Relaxed structures from a DFT study of CH3CH2CH2CH adsorbed on Mo(110)

They can include metastable forms and reference structures, such as a clean host or a free molecule. Learned potentials proposed many of the starting structures, and made any amorphous part.

A slab (C4H8Mo64), relaxed in rev-vdW-DF2 with the first 32 atoms held:
76
Lattice="10.9074 0 0 -3.6358 10.2836 0 0 0 25" pbc="T T F"
Mo 0 0 6
Mo 2.727 0 6
Mo 5.454 0 6
Mo 8.181 0 6
Mo -0.909 2.571 6
Mo 1.818 2.571 6
Mo 4.545 2.571 6
Mo 7.272 2.571 6
Mo -1.818 5.142 6
Mo 0.909 5.142 6
Mo 3.636 5.142 6
Mo 6.363 5.142 6
Mo -2.727 7.713 6
Mo 0 7.713 6
Mo 2.727 7.713 6
Mo 5.454 7.713 6
Mo 0.909 1.285 8.226
Mo 3.636 1.285 8.226
Mo 6.363 1.285 8.226
Mo 9.089 1.285 8.226
Mo 0 3.856 8.226
Mo 2.727 3.856 8.226
Mo 5.454 3.856 8.226
Mo 8.181 3.856 8.226
Mo -0.909 6.427 8.226
Mo 1.818 6.427 8.226
Mo 4.545 6.427 8.226
Mo 7.272 6.427 8.226
Mo -1.818 8.998 8.226
Mo 0.909 8.998 8.226
Mo 3.636 8.998 8.226
Mo 6.363 8.998 8.226
Mo 3.633 5.125 10.442
Mo 0.014 0.006 10.454
Mo 2.733 0.003 10.459
Mo 5.456 0.002 10.455
Mo -0.911 2.573 10.466
Mo 1.816 2.569 10.472
Mo 4.547 2.57 10.46
Mo 7.271 2.572 10.457
Mo -1.82 5.145 10.455
Mo 0.908 5.144 10.468
Mo 6.357 5.139 10.469
Mo -2.731 7.722 10.475
Mo 0.001 7.716 10.457
Mo 2.732 7.707 10.471
Mo 5.449 7.716 10.466
Mo 4.56 10.277 10.476
Mo 0.92 1.284 12.598
Mo 3.645 1.284 12.6
Mo 6.362 1.288 12.603
Mo 9.088 1.315 12.576
Mo 0.001 3.858 12.593
Mo 2.741 3.859 12.601
Mo 5.455 3.883 12.602
Mo 8.177 3.857 12.618
Mo -0.91 6.436 12.62
Mo 1.809 6.417 12.576
Mo 4.582 6.441 12.648
Mo 7.36 6.37 12.593
Mo -1.804 8.994 12.601
Mo 0.909 8.998 12.607
Mo 3.577 9.036 12.649
Mo 6.401 9 12.703
C 4.959 8.051 14.081
H 4.717 7.015 14.545
H 6.55 9.49 14.664
C 5.736 8.799 15.14
H 7.933 0.103 15.359
H 6.34 8.114 15.762
C 4.927 9.762 16.02
H 10.107 0.991 16.273
H 4.236 9.161 16.635
C 9.452 0.357 16.893
H 8.85 1.021 17.528
H 6.458 10.035 17.551

A slab (C4H8Mo64), relaxed in rev-vdW-DF2 with the first 32 atoms held:
76
Lattice="10.9074 0 0 -3.6358 10.2836 0 0 0 25" pbc="T T F"
Mo 0 0 6
Mo 2.727 0 6
Mo 5.454 0 6
Mo 8.181 0 6
Mo -0.909 2.571 6
Mo 1.818 2.571 6
Mo 4.545 2.571 6
Mo 7.272 2.571 6
Mo -1.818 5.142 6
Mo 0.909 5.142 6
Mo 3.636 5.142 6
Mo 6.363 5.142 6
Mo -2.727 7.713 6
Mo 0 7.713 6
Mo 2.727 7.713 6
Mo 5.454 7.713 6
Mo 0.909 1.285 8.226
Mo 3.636 1.285 8.226
Mo 6.363 1.285 8.226
Mo 9.089 1.285 8.226
Mo 0 3.856 8.226
Mo 2.727 3.856 8.226
Mo 5.454 3.856 8.226
Mo 8.181 3.856 8.226
Mo -0.909 6.427 8.226
Mo 1.818 6.427 8.226
Mo 4.545 6.427 8.226
Mo 7.272 6.427 8.226
Mo -1.818 8.998 8.226
Mo 0.909 8.998 8.226
Mo 3.636 8.998 8.226
Mo 6.363 8.998 8.226
Mo 0.916 5.173 10.43
Mo 2.729 0 10.453
Mo 5.45 0.002 10.464
Mo 10.893 0.01 10.473
Mo -0.905 2.571 10.472
Mo 1.811 2.588 10.478
Mo 4.542 2.57 10.455
Mo 7.281 2.562 10.475
Mo -1.807 5.14 10.475
Mo 3.633 5.14 10.465
Mo 6.364 5.14 10.454
Mo -2.727 7.714 10.457
Mo -0.001 7.713 10.46
Mo 2.732 7.722 10.472
Mo 5.455 7.713 10.463
Mo 4.532 10.276 10.451
Mo 0.986 1.216 12.634
Mo 3.636 1.284 12.618
Mo 6.333 1.288 12.583
Mo 2.728 3.854 12.593
Mo 5.45 3.857 12.608
Mo 8.11 3.924 12.604
Mo -0.903 6.415 12.606
Mo 1.8 6.412 12.597
Mo 4.541 6.428 12.599
Mo 7.267 6.438 12.608
Mo -1.815 8.989 12.61
Mo 0.905 8.999 12.595
Mo 3.639 9.002 12.6
Mo 6.359 8.98 12.597
Mo 9.114 1.272 12.698
Mo -0.02 3.853 12.671
C -0.376 2.267 14.089
H 0.588 1.803 14.532
H 8.491 1.402 14.559
H 8.422 3.93 14.874
C 9.405 1.992 15.052
C 8.715 3.203 15.678
H 9.706 1.268 15.829
H 6.733 2.332 15.882
H 9.459 3.76 16.273
C 7.488 2.844 16.502
H 7.017 3.744 16.923
H 7.754 2.176 17.336

A slab (C4H8Mo64), relaxed in rev-vdW-DF2 with the first 32 atoms held:
76
Lattice="10.9074 0 0 -3.6358 10.2836 0 0 0 25" pbc="T T F"
Mo 0 0 6
Mo 2.727 0 6
Mo 5.454 0 6
Mo 8.181 0 6
Mo -0.909 2.571 6
Mo 1.818 2.571 6
Mo 4.545 2.571 6
Mo 7.272 2.571 6
Mo -1.818 5.142 6
Mo 0.909 5.142 6
Mo 3.636 5.142 6
Mo 6.363 5.142 6
Mo -2.727 7.713 6
Mo 0 7.713 6
Mo 2.727 7.713 6
Mo 5.454 7.713 6
Mo 0.909 1.285 8.226
Mo 3.636 1.285 8.226
Mo 6.363 1.285 8.226
Mo 9.089 1.285 8.226
Mo 0 3.856 8.226
Mo 2.727 3.856 8.226
Mo 5.454 3.856 8.226
Mo 8.181 3.856 8.226
Mo -0.909 6.427 8.226
Mo 1.818 6.427 8.226
Mo 4.545 6.427 8.226
Mo 7.272 6.427 8.226
Mo -1.818 8.998 8.226
Mo 0.909 8.998 8.226
Mo 3.636 8.998 8.226
Mo 6.363 8.998 8.226
Mo 8.177 7.695 10.441
Mo 2.723 0.003 10.466
Mo 5.45 0.009 10.476
Mo 8.181 0.003 10.457
Mo -0.908 2.573 10.454
Mo 1.833 2.565 10.477
Mo 4.558 2.576 10.456
Mo 7.277 2.574 10.459
Mo -1.816 5.141 10.459
Mo 0.909 5.142 10.458
Mo 3.634 5.144 10.467
Mo 6.361 5.139 10.472
Mo -0.005 7.71 10.469
Mo 2.725 7.716 10.455
Mo 5.453 7.714 10.468
Mo -3.631 10.278 10.471
Mo 0.849 1.326 12.645
Mo 6.376 1.282 12.602
Mo 9.089 1.285 12.608
Mo -0.003 3.86 12.604
Mo 2.725 3.883 12.579
Mo 5.465 3.854 12.598
Mo 8.19 3.855 12.599
Mo 1.814 6.427 12.617
Mo 4.545 6.429 12.592
Mo 7.287 6.431 12.601
Mo -0.909 6.455 12.602
Mo 0.999 8.94 12.593
Mo -1.779 9.014 12.648
Mo 3.636 9.007 12.62
Mo 6.355 8.988 12.576
Mo 3.672 1.285 12.705
C 2.227 0.343 14.079
H -1.666 9.592 14.539
H 3.84 1.744 14.689
C 3.007 1.074 15.151
H 1.741 2.806 15.372
H 3.58 0.366 15.776
C 2.195 2.04 16.027
H 0.377 0.848 16.144
H 2.887 2.565 16.707
C 1.108 1.319 16.819
H 1.536 0.533 17.46
H 0.564 2.022 17.465

A slab (C4H8Mo64), relaxed in rev-vdW-DF2 with the first 32 atoms held:
76
Lattice="10.9074 0 0 -3.6358 10.2836 0 0 0 25" pbc="T T F"
Mo 0 0 6
Mo 2.727 0 6
Mo 5.454 0 6
Mo 8.181 0 6
Mo -0.909 2.571 6
Mo 1.818 2.571 6
Mo 4.545 2.571 6
Mo 7.272 2.571 6
Mo -1.818 5.142 6
Mo 0.909 5.142 6
Mo 3.636 5.142 6
Mo 6.363 5.142 6
Mo -2.727 7.713 6
Mo 0 7.713 6
Mo 2.727 7.713 6
Mo 5.454 7.713 6
Mo 0.909 1.285 8.226
Mo 3.636 1.285 8.226
Mo 6.363 1.285 8.226
Mo 9.089 1.285 8.226
Mo 0 3.856 8.226
Mo 2.727 3.856 8.226
Mo 5.454 3.856 8.226
Mo 8.181 3.856 8.226
Mo -0.909 6.427 8.226
Mo 1.818 6.427 8.226
Mo 4.545 6.427 8.226
Mo 7.272 6.427 8.226
Mo -1.818 8.998 8.226
Mo 0.909 8.998 8.226
Mo 3.636 8.998 8.226
Mo 6.363 8.998 8.226
Mo 0.006 7.743 10.43
Mo 0 0.001 10.458
Mo 2.726 0 10.46
Mo 5.459 0.009 10.472
Mo 8.181 0 10.463
Mo 1.82 2.57 10.453
Mo 4.541 2.572 10.464
Mo 7.259 2.564 10.451
Mo 9.984 2.58 10.474
Mo -1.814 5.141 10.473
Mo 3.633 5.141 10.454
Mo 6.372 5.132 10.476
Mo 0.902 5.158 10.477
Mo -2.716 7.711 10.475
Mo 2.724 7.711 10.465
Mo 5.455 7.711 10.454
Mo 0.913 1.275 12.61
Mo 3.631 1.285 12.595
Mo 6.366 1.289 12.6
Mo 9.086 1.269 12.597
Mo 0.08 3.786 12.632
Mo 2.727 3.855 12.618
Mo 5.424 3.857 12.582
Mo 1.82 6.426 12.593
Mo 4.541 6.428 12.607
Mo 7.2 6.494 12.607
Mo -1.812 8.986 12.607
Mo 0.891 8.983 12.597
Mo 3.632 8.999 12.599
Mo 6.358 9.008 12.607
Mo 8.206 3.844 12.703
Mo -0.927 6.425 12.666
C -1.277 4.834 14.085
H -0.311 4.374 14.528
H 7.583 4 14.565
H 7.473 6.488 14.88
C 8.506 4.573 15.055
C 7.849 5.802 15.686
H 8.807 3.848 15.832
H -1.237 6.943 15.993
H 6.946 5.492 16.238
C -2.106 6.593 16.571
H -2.608 7.471 17.001
H -1.736 5.969 17.401

A slab (C4H8Mo64), relaxed in rev-vdW-DF2 with the first 32 atoms held:
76
Lattice="10.9074 0 0 -3.6358 10.2836 0 0 0 25" pbc="T T F"
Mo 0 0 6
Mo 2.727 0 6
Mo 5.454 0 6
Mo 8.181 0 6
Mo -0.909 2.571 6
Mo 1.818 2.571 6
Mo 4.545 2.571 6
Mo 7.272 2.571 6
Mo -1.818 5.142 6
Mo 0.909 5.142 6
Mo 3.636 5.142 6
Mo 6.363 5.142 6
Mo -2.727 7.713 6
Mo 0 7.713 6
Mo 2.727 7.713 6
Mo 5.454 7.713 6
Mo 0.909 1.285 8.226
Mo 3.636 1.285 8.226
Mo 6.363 1.285 8.226
Mo 9.089 1.285 8.226
Mo 0 3.856 8.226
Mo 2.727 3.856 8.226
Mo 5.454 3.856 8.226
Mo 8.181 3.856 8.226
Mo -0.909 6.427 8.226
Mo 1.818 6.427 8.226
Mo 4.545 6.427 8.226
Mo 7.272 6.427 8.226
Mo -1.818 8.998 8.226
Mo 0.909 8.998 8.226
Mo 3.636 8.998 8.226
Mo 6.363 8.998 8.226
Mo 1.813 10.267 10.441
Mo -0.002 0.005 10.456
Mo 2.726 0.002 10.467
Mo -0.913 2.579 10.475
Mo 1.819 2.574 10.457
Mo 4.549 2.565 10.47
Mo 7.266 2.574 10.464
Mo -1.805 5.149 10.454
Mo 0.915 5.144 10.459
Mo 3.639 5.143 10.457
Mo 6.376 5.137 10.476
Mo -2.728 7.716 10.466
Mo -0.002 7.711 10.472
Mo 2.729 7.712 10.461
Mo 5.454 7.713 10.458
Mo 4.54 10.281 10.47
Mo 9.177 1.233 12.602
Mo 0.907 1.297 12.619
Mo 3.627 1.276 12.577
Mo 6.394 1.296 12.642
Mo 0.015 3.854 12.599
Mo 2.729 3.856 12.608
Mo -0.899 6.426 12.598
Mo 1.828 6.426 12.6
Mo 4.548 6.428 12.608
Mo 7.268 6.458 12.579
Mo -1.816 9 12.593
Mo 0.922 9 12.601
Mo 3.637 9.021 12.601
Mo 6.357 9.002 12.618
Mo 5.401 3.896 12.653
Mo 8.216 3.861 12.691
C 6.791 2.893 14.073
H 6.518 1.867 14.542
H 8.348 4.365 14.657
C 7.602 3.602 15.133
H 8.947 1.948 15.44
H 6.974 4.309 15.705
C 8.425 2.704 16.058
H -0.738 3.99 16.23
H 7.731 2.149 16.713
C 9.441 3.485 16.885
H 8.949 4.255 17.499
H -0.908 2.822 17.559
